Relaxed surfaces of IrSnSe (Pbca)

Miller indices refer to the conventional cell with roughly a = 6.4 Å, b = 6.4 Å, c = 11.8 Å. A slab's termination, or an adsorbate's site, needn't be the most stable one. Unless it was free, the lattice is the bulk crystal's, which may come from another functional.

A (001) slab (8 Ir, 8 Se and 8 Sn atoms), relaxed in r2SCAN+rVV10:
24
Lattice="6.3994 0 0 0 6.3843 0 0 0 24.5097" pbc="T T F"
Se 2.281 1.73 7.116
Se 0.919 4.922 7.116
Ir 0.152 0.737 7.794
Ir 3.048 3.929 7.794
Sn 4.021 0.016 8.438
Sn 5.578 3.208 8.438
Sn 2.317 3.058 10.128
Sn 0.882 6.25 10.128
Ir 3.247 0.703 10.997
Ir 6.353 3.896 10.997
Se 5.551 1.6 11.396
Se 4.048 4.792 11.396
Se 2.351 1.592 13.113
Se 0.848 4.784 13.113
Ir 0.047 2.489 13.513
Ir 3.153 5.681 13.513
Sn 5.517 0.135 14.382
Sn 4.082 3.327 14.382
Sn 0.822 3.176 16.072
Sn 2.378 6.369 16.072
Ir 3.351 2.455 16.715
Ir 6.248 5.647 16.715
Se 5.481 1.463 17.394
Se 4.118 4.655 17.394

A (010) slab (16 Ir, 16 Se and 16 Sn atoms), relaxed in r2SCAN+rVV10:
48
Lattice="6.3994 0 0 0 11.8644 0 0 0 27.305" pbc="T T F"
Sn 0.869 8.26 7.753
Sn 4.069 9.536 7.753
Ir 3.123 7.191 8.232
Ir 6.323 10.606 8.232
Se 5.492 0.964 8.773
Se 2.292 4.968 8.773
Se 5.449 6.539 8.78
Se 2.249 11.257 8.78
Ir 3.299 1.287 9.89
Ir 0.099 4.645 9.89
Sn 0.847 2.155 10.48
Sn 4.047 3.778 10.48
Sn 2.367 8.111 10.567
Sn 5.566 9.686 10.567
Ir 6.373 7.229 11.183
Ir 3.173 10.567 11.183
Se 4.089 0.847 12.057
Se 0.889 5.085 12.057
Se 4.101 6.75 12.096
Se 0.902 11.047 12.096
Ir 6.387 1.265 12.943
Ir 3.188 4.668 12.943
Sn 0.826 8.115 13.608
Sn 4.026 9.682 13.608
Sn 2.373 2.183 13.697
Sn 5.573 3.749 13.697
Ir 3.212 7.197 14.362
Ir 0.012 10.6 14.362
Se 5.498 0.818 15.209
Se 2.298 5.115 15.209
Se 5.51 6.78 15.248
Se 2.311 11.017 15.248
Ir 3.226 1.297 16.121
Ir 0.027 4.635 16.121
Sn 0.833 2.179 16.738
Sn 4.033 3.753 16.738
Sn 2.353 8.087 16.825
Sn 5.552 9.71 16.825
Ir 6.3 7.22 17.415
Ir 3.1 10.577 17.415
Se 4.151 0.607 18.525
Se 0.951 5.325 18.525
Se 4.107 6.896 18.532
Se 0.908 10.901 18.532
Ir 0.076 1.259 19.073
Ir 3.276 4.674 19.073
Sn 2.33 2.328 19.551
Sn 5.53 3.604 19.551

A (100) slab (16 Ir, 16 Se and 16 Sn atoms), relaxed in r2SCAN+rVV10:
48
Lattice="6.3843 0 0 0 11.8644 0 0 0 25.6431" pbc="T T F"
Se 1.593 5.113 7.173
Se 1.599 11.045 7.173
Sn 2.87 2.353 7.276
Sn 0.322 8.285 7.276
Ir 3.801 4.674 8.167
Ir 5.775 10.607 8.167
Ir 0.716 1.167 8.258
Ir 2.476 7.099 8.258
Se 4.741 0.848 8.814
Se 4.835 6.78 8.814
Sn 6.254 3.734 8.858
Sn 3.322 9.666 8.858
Se 1.602 0.82 10.416
Sn 3.057 3.706 10.438
Se 1.59 6.752 10.416
Sn 0.135 9.638 10.438
Ir 3.895 1.26 11.209
Ir 5.681 7.192 11.209
Ir 0.663 4.648 11.266
Ir 2.529 10.581 11.266
Sn 6.282 2.177 12.077
Se 4.753 5.095 12.065
Sn 3.294 8.109 12.077
Se 4.824 11.027 12.065
Sn 3.09 2.177 13.566
Se 1.561 5.095 13.578
Sn 0.102 8.109 13.566
Se 1.632 11.027 13.578
Ir 0.703 1.26 14.434
Ir 3.855 4.648 14.377
Ir 2.489 7.192 14.434
Ir 5.721 10.581 14.377
Se 4.795 0.82 15.227
Sn 6.249 3.706 15.205
Se 4.782 6.752 15.227
Sn 3.327 9.638 15.205
Se 1.549 0.848 16.829
Sn 3.062 3.734 16.785
Se 1.643 6.78 16.829
Sn 0.13 9.666 16.785
Ir 3.908 1.167 17.385
Ir 5.668 7.099 17.385
Ir 0.609 4.674 17.477
Ir 2.583 10.607 17.477
Sn 6.063 2.353 18.367
Sn 3.514 8.285 18.367
Se 4.785 5.113 18.47
Se 4.791 11.045 18.47

A (111) slab (24 Ir, 24 Se and 24 Sn atoms), relaxed in r2SCAN+rVV10:
72
Lattice="9.0394 0 0 4.5304 12.6962 0 0 0 27.2665" pbc="T T F"
Sn 10.75 7.797 7.438
Se 5.784 2.475 7.788
Sn 5.389 6.329 7.756
Se 8.559 10.618 7.845
Se 9.567 2.473 8.642
Ir 8.51 8.298 8.668
Ir 3.944 8.409 8.709
Sn 8.495 5.643 8.861
Sn 6.544 11.994 8.927
Se 11.792 10.477 9.086
Ir 6.208 4.463 9.443
Ir 7.319 1.824 9.516
Ir 1.726 4.388 9.536
Ir 2.705 1.784 9.595
Se 6.21 8.449 9.671
Sn 5.066 0.509 10.057
Se 3.967 3.734 10.289
Sn 2.85 6.709 10.342
Ir 4.973 10.465 10.326
Ir 9.526 10.526 10.294
Se 9.556 8.088 10.78
Sn 8.311 0.053 11.2
Se 7.282 3.274 11.357
Sn 6.205 6.36 11.404
Se 1.692 1.314 11.738
Sn 7.332 10.909 11.738
Sn 9.626 4.544 11.88
Se 3.965 9.265 12.288
Ir 8.538 6.852 12.72
Sn 10.621 10.54 12.747
Se 5.029 0.934 12.829
Ir 3.985 6.847 12.771
Sn 3.971 4.122 12.977
Se 7.277 8.807 13.441
Ir 2.755 0.173 13.633
Ir 7.221 0.153 13.644
Ir 1.711 2.87 13.633
Ir 6.285 2.89 13.622
Se 10.76 6.931 13.825
Sn 5.026 11.616 14.29
Se 8.477 2.108 14.438
Sn 7.416 5.198 14.52
Ir 5.012 8.892 14.496
Ir 9.498 8.887 14.546
Se 5.031 6.473 14.978
Sn 8.41 11.195 15.386
Se 2.775 1.728 15.528
Sn 10.704 4.829 15.528
Sn 11.832 9.378 15.863
Se 10.754 12.465 15.909
Sn 5.195 2.989 16.066
Se 8.48 7.651 16.486
Ir 4.024 5.273 16.941
Sn 6.147 9.029 16.924
Ir 8.51 5.213 16.973
Se 5.029 12.005 16.978
Sn 8.44 2.534 17.209
Se 2.787 7.29 17.596
Ir 1.761 1.258 17.671
Ir 7.271 11.351 17.731
Ir 6.187 1.219 17.751
Ir 11.828 11.276 17.824
Se 6.245 5.261 18.181
Sn 2.453 3.744 18.34
Sn 9.541 10.096 18.405
Se 3.939 0.569 18.624
Ir 5.053 7.329 18.557
Ir 9.526 7.441 18.599
Se 9.477 5.12 19.422
Se 7.722 0.568 19.479
Sn 3.608 9.409 19.511
Sn 7.286 7.941 19.828

A (001) slab (16 Ir, 16 Se and 16 Sn atoms), relaxed in r2SCAN+rVV10 with the first 28 atoms held:
48
Lattice="6.3994 0 0 0 6.3843 0 0 0 36.3741" pbc="T T F"
Se 5.543 1.572 11.417
Se 4.056 4.764 11.417
Se 2.343 1.62 13.092
Se 0.857 4.812 13.092
Ir 0.034 2.504 13.521
Ir 3.166 5.697 13.521
Sn 5.537 0.108 14.441
Sn 4.062 3.3 14.441
Sn 2.338 0.108 16.001
Sn 0.862 3.3 16.001
Ir 3.233 2.504 16.921
Ir 6.366 5.697 16.921
Se 5.543 1.62 17.35
Se 4.056 4.812 17.35
Se 2.343 1.572 19.024
Se 0.857 4.764 19.024
Ir 0.034 0.688 19.453
Ir 3.166 3.88 19.453
Sn 5.537 3.084 20.373
Sn 4.062 6.276 20.373
Sn 2.338 3.084 21.933
Sn 0.862 6.276 21.933
Ir 3.233 0.688 22.853
Ir 6.366 3.88 22.853
Se 5.543 1.572 23.282
Se 4.056 4.764 23.282
Se 2.343 1.62 24.957
Se 0.857 4.812 24.957
Se 2.281 1.703 7.123
Se 0.919 4.895 7.123
Ir 0.148 0.714 7.797
Ir 3.052 3.906 7.797
Sn 5.58 3.184 8.453
Sn 4.019 6.376 8.453
Sn 2.32 3.045 10.13
Sn 0.88 6.237 10.13
Ir 3.246 0.686 11.005
Ir 6.353 3.878 11.005
Ir 0.046 2.507 25.369
Ir 3.154 5.699 25.369
Sn 5.519 0.147 26.244
Sn 4.08 3.339 26.244
Sn 2.38 0.008 27.921
Sn 0.82 3.2 27.921
Ir 3.347 2.478 28.577
Ir 6.252 5.67 28.577
Se 5.48 1.489 29.251
Se 4.119 4.681 29.251

A (010) slab (24 Ir, 24 Se and 24 Sn atoms), relaxed in r2SCAN+rVV10 with the first 32 atoms held:
72
Lattice="6.3994 0 0 0 11.8644 0 0 0 33.6893" pbc="T T F"
Ir 6.366 1.266 12.965
Ir 3.166 4.666 12.965
Sn 0.862 8.119 13.544
Sn 4.062 9.678 13.544
Sn 2.338 2.186 13.761
Sn 5.537 3.746 13.761
Ir 3.233 7.198 14.34
Ir 0.034 10.598 14.34
Se 5.543 6.77 15.224
Se 2.343 11.027 15.224
Se 5.543 0.837 15.273
Se 2.343 5.095 15.273
Ir 3.233 1.266 16.157
Ir 0.034 4.666 16.157
Sn 2.338 8.119 16.736
Sn 5.537 9.678 16.736
Sn 0.862 2.186 16.953
Sn 4.062 3.746 16.953
Ir 6.366 7.198 17.532
Ir 3.166 10.598 17.532
Se 4.056 6.77 18.416
Se 0.857 11.027 18.416
Se 4.056 0.837 18.465
Se 0.857 5.095 18.465
Ir 6.366 1.266 19.349
Ir 3.166 4.666 19.349
Sn 0.862 8.119 19.929
Sn 4.062 9.678 19.929
Sn 2.338 2.186 20.145
Sn 5.537 3.746 20.145
Ir 3.233 7.198 20.725
Ir 0.034 10.598 20.725
Sn 0.866 8.26 7.732
Sn 4.066 9.536 7.732
Ir 3.12 7.189 8.214
Ir 6.32 10.608 8.214
Se 5.488 0.96 8.791
Se 2.289 4.972 8.791
Se 5.447 6.53 8.763
Se 2.248 11.266 8.763
Ir 3.293 1.286 9.903
Ir 0.093 4.646 9.903
Sn 0.842 2.156 10.504
Sn 4.042 3.776 10.504
Sn 2.363 8.109 10.543
Sn 5.563 9.688 10.543
Ir 6.367 7.226 11.167
Ir 3.168 10.57 11.167
Se 4.065 0.857 12.083
Se 0.866 5.075 12.083
Se 4.09 6.733 12.074
Se 0.89 11.064 12.074
Se 5.509 0.8 21.615
Se 2.309 5.132 21.615
Se 5.534 6.789 21.607
Se 2.334 11.008 21.607
Ir 3.232 1.294 22.523
Ir 0.032 4.638 22.523
Sn 0.837 2.177 23.147
Sn 4.036 3.756 23.147
Sn 2.357 8.088 23.185
Sn 5.557 9.708 23.185
Ir 6.306 7.218 23.786
Ir 3.106 10.579 23.786
Se 4.152 0.598 24.926
Se 0.952 5.334 24.926
Se 4.111 6.892 24.898
Se 0.911 10.905 24.898
Ir 0.08 1.256 25.475
Ir 3.279 4.676 25.475
Sn 2.333 2.328 25.957
Sn 5.533 3.604 25.957
